Relaxed structures: P8S9

In P8S9, every S atom was replaced by O or Te. Each began in the structure of P8S9, and the atoms and the lattice relaxed within its symmetry.

P8O9 (R-3m), unstable to distortion according to a learned potential, relaxed in rev-vdW-DF2 (VASP):
{"group": "R-3m", "cell": {"a": 3.087, "c": 78.794}, "sites": [["O", "3a", 0, 0, 0], ["O", "6c", 0, 0, 0.0618], ["O", "6c", 0, 0, 0.2425], ["O", "6c", 0, 0, 0.3044], ["O", "6c", 0, 0, 0.4531], ["P", "6c", 0, 0, 0.1086], ["P", "6c", 0, 0, 0.1749], ["P", "6c", 0, 0, 0.3513], ["P", "6c", 0, 0, 0.4061]]}

P8Te9 (R-3m), relaxed in rev-vdW-DF2 (VASP):
{"group": "R-3m", "cell": {"a": 3.906, "c": 94.218}, "sites": [["P", "6c", 0, 0, 0.122], ["P", "6c", 0, 0, 0.1722], ["P", "6c", 0, 0, 0.3522], ["P", "6c", 0, 0, 0.4171], ["Te", "3a", 0, 0, 0], ["Te", "6c", 0, 0, 0.0669], ["Te", "6c", 0, 0, 0.2307], ["Te", "6c", 0, 0, 0.2978], ["Te", "6c", 0, 0, 0.4718]]}
